Relaxed point defects in RbPbBr3 (Cmcm)

Each is one defect in a periodic cell, named by the atoms that it adds and removes. Nearby atoms may have rearranged, and its site needn't be the most stable one. Unless it was free, the lattice is the bulk crystal's, which may come from another functional.

Se in place of one Br atom (Br29Pb10Rb10Se, charge -1), loosely relaxed in r2SCAN+rVV10:
50
Lattice="0 0 11.2604 -11.0424 -7.116 0 11.0424 -7.116 0" pbc="T T T"
Pb -6.624 -7.117 0.002
Pb 6.63 -7.117 0
Pb 0.002 -0.024 0.025
Br -2.187 -12.218 0.577
Br 2.192 -12.219 0.584
Br -4.44 -5.079 0.552
Br 0.002 -5.074 0.583
Br 4.44 -5.08 0.553
Rb -4.387 -10.669 2.825
Rb 4.389 -10.646 2.82
Br -6.634 -8.103 2.807
Br 6.65 -8.091 2.81
Br -2.25 -8.046 2.765
Br 2.236 -8.039 2.765
Br 0.002 -1.053 2.819
Rb -0.003 -10.609 2.887
Rb -2.249 -3.636 2.88
Rb 2.251 -3.637 2.883
Br 2.225 -12.253 5.043
Br -2.225 -12.256 5.052
Br -4.535 -5.037 5.061
Br 0 -5.019 5.078
Br 4.534 -5.044 5.066
Pb -6.544 -7.09 5.62
Pb 6.545 -7.095 5.628
Pb 0.002 -0.024 5.624
Pb -1.99 -7.262 5.669
Pb 1.985 -7.262 5.671
Se -0.004 -9.106 6.143
Br -4.378 -9.123 6.215
Br 4.374 -9.122 6.218
Br -2.197 -2.016 6.217
Br 2.204 -2.016 6.209
Rb -2.163 -10.647 8.404
Rb 2.161 -10.643 8.405
Rb -4.439 -3.559 8.391
Rb 0.003 -3.538 8.435
Rb 4.438 -3.547 8.39
Br 0.002 -13.307 8.463
Br -6.674 -6.142 8.456
Br -2.213 -6.105 8.452
Br 2.223 -6.101 8.451
Br 6.664 -6.135 8.459
Br -4.416 -9.13 10.668
Br 0 -9.133 10.717
Br 4.419 -9.13 10.672
Br -2.217 -2.033 10.697
Br 2.22 -2.034 10.702
Pb -2.204 -7.096 11.233
Pb 2.204 -7.094 11.23

Se in place of one Br atom (Br29Pb10Rb10Se, charge +1), relaxed in r2SCAN+rVV10:
50
Lattice="0 0 11.2604 -11.0424 -7.116 0 11.0424 -7.116 0" pbc="T T T"
Pb 6.613 -7.138 0.007
Pb 0.002 -0.038 0.017
Br 2.249 -12.233 0.468
Br -4.399 -5.102 0.535
Br -0.018 -5.096 0.531
Br 4.422 -5.074 0.525
Br -2.216 -12.247 0.703
Rb 0.2 -10.542 2.475
Rb 4.464 -10.712 2.734
Rb -4.503 -10.642 2.798
Br -6.725 -8.067 2.817
Br -2.172 -8.14 2.794
Br 6.629 -8.056 2.835
Br 2.372 -8.009 2.781
Rb -2.209 -3.565 2.842
Rb 2.142 -3.581 2.776
Br -0.022 -0.928 2.852
Br 2.295 -12.16 5.074
Br -0.03 -5.224 5.056
Br 4.164 -5.202 5.097
Br -4.463 -5.093 5.061
Br -1.433 -11.207 5.349
Pb -2.32 -7.241 5.617
Pb 2.085 -7.224 5.552
Pb -6.584 -7.114 5.615
Pb 6.485 -7.161 5.657
Pb -10.897 -7.086 5.656
Br -4.488 -9.296 6.162
Br 4.537 -9.132 6.184
Br 2.1 -1.996 6.188
Br -2.238 -1.9 6.185
Se -0.282 -9.369 6.334
Br -2.175 -6.251 8.408
Br -6.572 -6.211 8.432
Br 2.152 -6.208 8.374
Br 6.58 -6.175 8.431
Rb -0.055 -3.581 8.438
Br -0.039 -13.282 8.458
Rb 2.266 -10.752 8.484
Rb -4.355 -3.616 8.467
Rb 4.35 -3.568 8.471
Rb -2.31 -10.733 8.753
Br 0.045 -9.087 10.606
Br 4.432 -9.131 10.668
Br -2.211 -2.024 10.724
Br 2.18 -2.033 10.695
Br -4.458 -9.144 10.766
Pb 2.233 -7.065 11.181
Pb -6.626 -7.137 11.25
Pb -2.215 -7.102 11.25

Se in place of one Br atom (Br29Pb10Rb10Se, charge +3), relaxed in r2SCAN+rVV10:
50
Lattice="0 0 11.2604 -11.0424 -7.116 0 11.0424 -7.116 0" pbc="T T T"
Pb 11.026 -7.123 0.012
Br 2.241 -12.212 0.489
Br -0.06 -5.166 0.497
Br -4.331 -5.143 0.518
Br 4.411 -5.063 0.489
Br -2.212 -12.23 0.714
Rb 0.156 -10.526 2.492
Rb 4.479 -10.691 2.71
Rb -4.545 -10.642 2.741
Rb 2.14 -3.55 2.728
Br -6.689 -7.991 2.832
Br 2.329 -7.98 2.799
Br 6.627 -8.032 2.829
Rb -2.149 -3.487 2.794
Br -2.276 -7.967 2.855
Br 0.043 -0.833 2.857
Br 2.204 -11.989 5.144
Br 4.165 -5.194 5.121
Br -0.135 -5.455 5.15
Br -4.152 -5.263 5.152
Br -1.679 -11.221 5.306
Pb -2.308 -7.306 5.619
Pb 2.313 -7.283 5.603
Pb 6.59 -7.187 5.648
Pb -6.75 -7.022 5.616
Pb 0.078 -14.177 5.664
Se -0.413 -9.402 6.062
Br 4.681 -9.227 6.126
Br -4.507 -9.137 6.104
Br -2.194 -1.935 6.169
Br 2.086 -1.936 6.169
Br -2.251 -6.485 8.341
Br -0.031 -13.257 8.45
Br 2.152 -6.253 8.383
Br -6.525 -6.228 8.424
Br 6.573 -6.195 8.409
Rb -4.31 -3.605 8.531
Rb -0.056 -3.625 8.464
Rb 4.353 -3.578 8.493
Rb 2.29 -10.746 8.558
Rb -2.307 -10.757 8.784
Br -0.013 -9.057 10.641
Br 4.459 -9.148 10.705
Br -2.187 -2.012 10.738
Br 2.156 -2.022 10.705
Br -4.426 -9.103 10.798
Pb 2.295 -7.09 11.201
Pb -6.685 -7.131 11.254
Pb -2.224 -7.119 11.252
Pb 6.638 -7.125 11.258

Se in place of one Br atom (Br29Pb10Rb10Se, charge +2, atomic moments summing to 0.8 μB), relaxed in r2SCAN+rVV10:
50
Lattice="0 0 11.2604 -11.0424 -7.116 0 11.0424 -7.116 0" pbc="T T T"
Pb 6.614 -7.137 0.006
Pb -0.001 -0.038 0.013
Br 2.253 -12.238 0.474
Br -4.377 -5.124 0.532
Br -0.039 -5.123 0.513
Br 4.417 -5.069 0.505
Br -2.213 -12.255 0.715
Rb 0.182 -10.531 2.443
Rb 4.473 -10.715 2.726
Rb 2.134 -3.575 2.748
Rb -4.512 -10.643 2.769
Br -6.703 -8.05 2.823
Br -2.208 -8.037 2.841
Br 2.346 -8.001 2.771
Br 6.611 -8.049 2.83
Rb -2.184 -3.521 2.806
Br 0.007 -0.894 2.851
Br 2.273 -12.114 5.1
Br -0.098 -5.304 5.09
Br -4.313 -5.189 5.105
Br 4.189 -5.164 5.095
Br -1.455 -11.132 5.357
Pb 2.201 -7.195 5.548
Pb -2.329 -7.237 5.627
Pb -6.661 -7.115 5.621
Pb 6.518 -7.191 5.653
Pb -10.919 -7.091 5.653
Br -4.47 -9.231 6.144
Br 4.574 -9.183 6.149
Br 2.077 -1.993 6.168
Br -2.228 -1.92 6.176
Se -0.327 -9.304 6.304
Br -2.228 -6.319 8.377
Br -6.541 -6.232 8.429
Br 2.121 -6.228 8.364
Br 6.564 -6.202 8.424
Br -0.03 -13.286 8.45
Rb 2.289 -10.774 8.526
Rb -4.35 -3.591 8.501
Rb -0.07 -3.587 8.459
Rb 4.349 -3.582 8.482
Rb -2.316 -10.779 8.789
Br 0.017 -9.07 10.592
Br 4.434 -9.141 10.691
Br -2.209 -2.022 10.736
Br 2.173 -2.041 10.699
Br -4.433 -9.135 10.782
Pb -2.224 -7.105 11.25
Pb 2.255 -7.07 11.181
Pb -6.648 -7.15 11.251
